Relaxed surfaces of CaSnN2 (Pna21)

Miller indices refer to the conventional cell with roughly a = 6.1 Å, b = 7.7 Å, c = 5.6 Å. A slab's termination, or an adsorbate's site, needn't be the most stable one. Unless it was free, the lattice is the bulk crystal's, which may come from another functional.

A (010) slab (8 Ca, 16 N and 8 Sn atoms), relaxed in r2SCAN with the first 12 atoms held:
32
Lattice="5.6014 0 0 0 6.1066 0 0 0 30.2942" pbc="T T F"
N 4.957 2.756 12.956
Ca 5.599 0.501 13.11
Sn 2.894 2.629 13.142
N 2.41 0.607 13.296
N 2.41 3.661 14.884
Sn 2.894 5.682 15.038
Ca 5.599 3.554 15.07
N 4.957 5.81 15.224
N 2.156 0.297 16.813
Sn 0.093 0.424 16.999
Ca 2.798 2.553 16.967
N 5.21 2.446 17.154
N 3.046 5.621 8.802
N 2.333 0.465 8.942
Sn 5.452 0.322 9.107
Ca 2.878 2.918 9.163
N 5.046 2.33 9.514
N 5.245 5.473 11.019
Sn 0.063 3.426 11.142
N 2.155 3.335 11.333
Ca 2.797 5.606 11.313
N 5.22 5.501 18.75
Sn 0.105 3.473 18.908
Ca 2.795 5.595 18.916
N 2.162 3.354 19.04
N 4.964 2.778 20.727
Ca 5.591 0.497 20.777
Sn 2.859 2.65 20.847
N 2.405 0.625 20.936
N 2.238 3.753 22.457
Ca 0.039 3.467 22.829
Sn 2.671 5.777 22.838

A (100) slab (8 Ca, 16 N and 8 Sn atoms), relaxed in r2SCAN:
32
Lattice="5.6014 0 0 0 7.7141 0 0 0 25.3948" pbc="T T F"
Ca 2.848 2.822 7.438
N 5.108 2.73 7.526
Sn 2.965 6.764 8.225
N 4.947 6.894 8.268
N 2.121 0.846 8.481
Sn 0.025 1.112 8.575
Ca 5.591 4.679 8.606
N 2.417 4.86 8.718
N 5.235 1.202 10.651
Ca 2.824 1.07 10.783
Sn 2.917 4.763 10.807
N 4.963 4.612 10.914
Ca 0.003 6.774 11.477
N 2.424 6.598 11.638
Sn 0.095 2.887 11.717
N 2.153 3.095 11.656
Sn 2.895 6.744 13.678
N 4.953 6.952 13.739
N 5.225 2.741 13.756
Ca 2.804 2.917 13.918
N 2.162 0.755 14.481
Sn 0.117 0.906 14.588
Ca 0.023 4.927 14.612
N 2.434 5.059 14.744
N 5.217 1.003 16.676
Ca 2.79 0.822 16.789
Sn 2.826 4.969 16.82
N 4.922 4.703 16.914
N 2.146 3.037 17.127
Sn 0.164 2.907 17.169
N 2.307 6.587 17.869
Ca 0.048 6.679 17.957

A (110) slab (12 Ca, 24 N and 12 Sn atoms), relaxed in r2SCAN with the first 16 atoms held:
48
Lattice="5.6014 0 0 0 9.8386 0 0 0 28.6307" pbc="T T F"
Ca 5.599 3.716 12.33
N 2.41 3.928 12.298
Ca 2.798 1.607 12.722
N 5.21 1.394 12.754
Ca 5.599 7.148 13.508
N 2.41 7.068 13.707
Sn 2.894 5.062 13.979
N 4.957 4.995 14.194
Sn 0.093 0.669 14.644
N 2.156 0.444 14.66
Sn 2.894 8.443 15.196
N 4.957 8.668 15.18
N 2.156 4.118 15.646
Sn 0.093 4.051 15.861
N 5.21 2.045 16.133
Ca 2.798 1.965 16.333
Ca 5.584 9.54 7.618
N 2.363 9.658 7.69
Ca 2.798 7.391 7.849
N 5.153 7.358 7.973
Ca 0.007 3.305 8.749
N 2.319 3.145 8.964
Sn 2.854 1.141 9.175
N 4.957 1.16 9.378
Sn 0.059 6.687 9.823
N 2.132 6.423 9.858
Sn 2.873 4.57 10.35
N 4.943 4.814 10.373
N 2.157 0.309 10.947
Sn 0.096 0.226 11.072
N 5.225 8.056 11.382
Ca 2.793 7.968 11.482
Ca 0.012 7.431 16.981
N 2.41 7.67 17.079
Ca 2.789 5.366 17.543
N 5.228 5.16 17.597
Ca 0.003 1.044 18.301
N 2.409 0.935 18.499
Sn 2.884 8.777 18.753
N 4.951 8.702 18.909
Sn 0.058 4.376 19.482
N 2.134 4.21 19.56
Sn 2.916 2.341 19.943
N 4.929 2.537 19.901
Sn 0.162 7.556 20.32
N 2.16 7.68 20.337
N 5.119 5.767 20.974
Ca 2.811 5.687 21.222

A (210) slab (16 Ca, 32 N and 16 Sn atoms), relaxed in r2SCAN with the first 25 atoms held:
64
Lattice="5.6014 0 0 0 16.5928 0 0 0 25.7453" pbc="T T F"
Sn 2.894 16.01 11.047
Ca 5.599 1.55 11.197
N 4.957 15.883 11.234
N 2.41 1.416 11.365
N 5.21 5.679 11.655
Ca 2.798 5.891 11.685
Ca 5.599 8.024 11.918
N 2.41 8.236 11.949
N 5.21 12.499 12.239
Ca 2.798 12.365 12.407
N 2.156 14.624 12.37
Sn 0.093 14.498 12.557
Sn 2.894 2.303 13.188
N 4.957 2.523 13.238
N 2.156 4.219 13.205
Sn 0.093 4.439 13.255
Sn 2.894 8.837 13.886
Ca 5.599 10.97 14.036
N 4.957 8.711 14.073
N 2.41 10.836 14.204
N 5.21 15.099 14.494
Ca 2.798 15.311 14.524
Ca 5.599 0.851 14.758
N 2.41 1.064 14.788
N 5.21 5.326 15.078
N 2.115 1.967 7.587
Sn 0.082 2.15 7.629
N 4.922 0.261 7.706
Sn 2.929 0.172 7.83
Ca 5.589 8.927 8.327
N 4.944 6.696 8.527
Sn 2.947 6.826 8.531
N 2.316 8.727 8.513
Ca 2.839 12.852 8.699
N 5.142 12.792 8.753
Ca 5.573 15.014 9.065
N 2.417 15.255 9.087
N 5.211 3.169 9.378
N 2.131 5.274 9.501
Ca 2.795 3.04 9.556
Sn 0.067 5.171 9.698
Sn 2.891 9.547 10.399
N 4.955 9.712 10.382
N 2.135 11.431 10.361
Sn 0.051 11.683 10.369
N 2.153 7.459 15.226
Ca 2.785 5.191 15.261
Sn 0.072 7.368 15.463
Sn 2.855 11.637 16.086
N 4.934 11.904 16.092
N 2.148 13.613 16.071
Sn 0.082 13.794 16.082
Sn 2.816 1.795 16.737
N 4.913 1.635 16.928
N 2.302 3.721 16.967
Ca 0.003 3.918 16.998
N 5.176 8.033 17.325
Ca 2.793 8.198 17.385
N 2.367 10.416 17.629
Ca 0.009 10.297 17.68
N 2.128 0.151 17.827
Sn 0.131 0.056 17.856
N 5.093 14.735 17.881
Ca 2.78 14.557 18.085

A (110) slab (24 Ca, 48 N and 24 Sn atoms), relaxed in r2SCAN:
96
Lattice="5.6014 0 0 0 19.6772 0 0 0 29.8402" pbc="T T F"
Ca 5.583 19.228 7.597
N 2.321 19.411 7.663
Ca 2.787 17.195 7.884
N 5.159 17.015 7.969
Ca 0.018 3.137 8.587
Ca 5.597 13.501 8.709
N 2.313 3.079 8.852
N 2.325 13.279 8.975
Sn 2.832 1.036 9.116
N 4.94 1.109 9.34
N 4.977 11.351 9.53
Sn 2.977 11.473 9.527
N 2.172 6.418 9.874
Sn 0.047 16.629 9.885
N 2.125 16.382 9.995
Sn 0.206 6.558 10.06
Sn 2.834 4.479 10.22
N 4.92 4.771 10.17
Sn 2.901 14.609 10.541
N 4.96 14.75 10.525
N 2.178 10.222 10.886
N 2.15 0.396 10.972
Sn 0.114 10.175 11.039
Sn 0.099 0.279 11.075
N 5.23 8.134 11.224
Ca 2.846 8.017 11.38
N 5.211 17.97 11.438
Ca 2.79 17.93 11.596
Ca 5.597 3.678 12.245
N 2.414 3.964 12.202
Ca 0.011 13.548 12.385
N 2.43 13.735 12.386
N 5.201 1.44 12.754
Ca 2.797 1.643 12.751
N 5.232 11.187 12.788
Ca 2.833 11.457 12.839
Ca 0.029 7.182 13.457
Ca 5.594 16.958 13.522
N 2.441 7.13 13.601
N 2.412 16.865 13.752
Sn 2.906 5.093 13.869
N 4.976 5.038 14.081
Sn 2.9 14.883 14.077
N 4.967 14.778 14.293
Sn 0.084 0.671 14.622
N 2.145 0.439 14.673
N 2.177 10.3 14.721
Sn 0.12 10.508 14.697
Sn 2.921 8.443 15.143
N 4.977 8.651 15.119
Sn 2.885 18.281 15.219
N 4.946 18.512 15.167
N 2.166 4.174 15.547
Sn 0.1 4.068 15.763
N 2.175 13.913 15.759
Sn 0.105 13.858 15.972
N 5.212 2.086 16.088
N 5.241 11.821 16.239
Ca 2.793 1.993 16.318
Ca 2.83 11.769 16.383
Ca 0.032 7.494 17.001
N 2.431 7.764 17.052
Ca 5.598 17.308 17.089
N 2.401 17.511 17.086
N 5.231 5.216 17.454
Ca 2.812 5.404 17.455
N 5.214 14.987 17.638
Ca 2.796 15.273 17.595
Ca 5.591 1.021 18.244
N 2.41 0.981 18.402
Ca 0.045 10.934 18.46
N 2.429 10.817 18.616
Sn 2.915 8.777 18.801
Sn 2.9 18.672 18.765
N 4.951 18.555 18.869
N 4.979 8.729 18.954
N 2.159 4.201 19.315
Sn 0.101 4.342 19.299
Sn 0.034 14.472 19.62
N 2.119 14.18 19.67
N 4.926 2.569 19.845
Sn 3.006 12.393 19.78
Sn 2.848 2.322 19.955
N 4.973 12.533 19.966
Sn 0.176 7.478 20.313
N 2.176 7.6 20.31
N 2.139 17.842 20.5
Sn 0.032 17.916 20.724
N 5.125 5.672 20.866
N 5.114 15.872 20.988
Ca 2.796 5.45 21.132
Ca 2.819 15.814 21.254
N 2.359 1.936 21.871
Ca 5.587 1.756 21.956
N 5.122 19.217 22.177
Ca 2.782 19.401 22.243

A (210) slab (32 Ca, 64 N and 32 Sn atoms), relaxed in r2SCAN with the first 52 atoms held:
128
Lattice="5.6014 0 0 0 33.1857 0 0 0 26.4429" pbc="T T F"
Ca 5.599 1.55 11.197
N 4.957 15.883 11.234
Ca 5.599 18.143 11.197
N 4.957 32.476 11.234
N 2.41 1.416 11.365
N 2.41 18.009 11.365
N 5.21 5.679 11.655
Ca 2.798 5.891 11.685
N 5.21 22.271 11.655
Ca 2.798 22.484 11.685
Ca 5.599 8.024 11.918
N 2.41 8.236 11.949
Ca 5.599 24.617 11.918
N 2.41 24.829 11.949
N 5.21 12.499 12.239
N 5.21 29.092 12.239
Ca 2.798 12.365 12.407
N 2.156 14.624 12.37
Ca 2.798 28.958 12.407
N 2.156 31.217 12.37
Sn 0.093 14.498 12.557
Sn 0.093 31.091 12.557
Sn 2.894 2.303 13.188
N 4.957 2.523 13.238
N 2.156 4.219 13.205
Sn 2.894 18.896 13.188
N 4.957 19.116 13.238
N 2.156 20.812 13.205
Sn 0.093 4.439 13.255
Sn 0.093 21.032 13.255
Sn 2.894 8.837 13.886
Sn 2.894 25.43 13.886
Ca 5.599 10.97 14.036
Ca 5.599 27.563 14.036
N 4.957 8.711 14.073
N 4.957 25.303 14.073
N 2.41 10.836 14.204
N 2.41 27.429 14.204
N 5.21 15.099 14.494
Ca 2.798 15.311 14.524
N 5.21 31.692 14.494
Ca 2.798 31.904 14.524
Ca 5.599 0.851 14.757
N 2.41 1.064 14.788
Ca 5.599 17.444 14.757
N 2.41 17.656 14.788
N 5.21 5.326 15.078
N 5.21 21.919 15.078
Ca 2.798 5.193 15.246
N 2.156 7.452 15.209
Ca 2.798 21.785 15.246
N 2.156 24.044 15.209
N 2.119 1.96 7.597
N 4.92 0.255 7.706
Sn 0.089 2.134 7.651
Sn 2.928 0.164 7.86
Ca 5.593 8.929 8.332
Ca 5.581 25.364 8.353
N 4.946 6.693 8.527
Sn 2.949 6.827 8.537
N 2.314 8.721 8.517
N 4.931 23.181 8.61
Sn 2.934 23.274 8.58
N 2.298 25.195 8.557
Ca 2.815 13.042 8.75
Ca 2.839 29.443 8.714
N 5.177 12.908 8.793
N 5.136 29.401 8.777
Ca 5.598 15.132 9.069
N 2.382 15.3 9.122
Ca 5.577 31.608 9.071
N 2.419 31.846 9.118
N 5.211 3.169 9.381
Ca 2.81 19.412 9.449
N 2.134 5.269 9.503
N 5.107 19.61 9.482
N 2.112 21.703 9.514
Ca 2.799 3.044 9.563
Sn 0.071 5.175 9.698
Sn 0.015 21.535 9.707
N 2.135 11.448 10.347
Sn 2.89 9.569 10.394
N 4.955 9.734 10.375
Sn 0.056 11.719 10.362
Sn 2.886 26.111 10.366
N 4.951 26.291 10.38
N 2.136 28.005 10.366
Sn 0.052 28.255 10.361
Sn 2.877 15.967 10.985
Sn 2.906 32.586 11.09
Sn 0.106 23.935 15.352
Sn 0.077 7.368 15.458
Sn 0.089 13.766 16.049
Sn 2.856 11.616 16.081
N 4.935 11.887 16.096
N 2.155 13.601 16.067
Sn 2.852 28.265 16.082
N 4.936 28.516 16.077
N 2.15 30.229 16.063
Sn 0.086 30.41 16.077
Sn 2.816 1.8 16.736
Sn 2.872 18.16 16.745
N 4.913 1.632 16.929
N 4.935 18.066 16.94
Ca 5.599 20.291 16.88
N 2.306 3.725 16.961
Ca 0.009 3.923 16.994
N 2.411 20.166 17.062
N 5.182 8.035 17.321
N 5.219 24.674 17.325
Ca 2.797 8.203 17.374
Ca 2.776 24.913 17.371
N 2.376 10.427 17.65
Ca 0.015 10.293 17.693
Ca 0.038 27.077 17.729
N 2.335 27.12 17.666
N 2.13 0.154 17.833
Sn 0.134 0.061 17.863
N 5.115 14.614 17.926
Sn 0.148 16.508 17.906
N 2.145 16.642 17.916
N 5.099 31.326 17.886
Ca 2.792 14.406 18.111
Ca 2.78 31.157 18.09
Sn 0.127 23.171 18.583
N 2.119 23.08 18.737
Sn 2.889 21.201 18.792
N 4.92 21.375 18.846
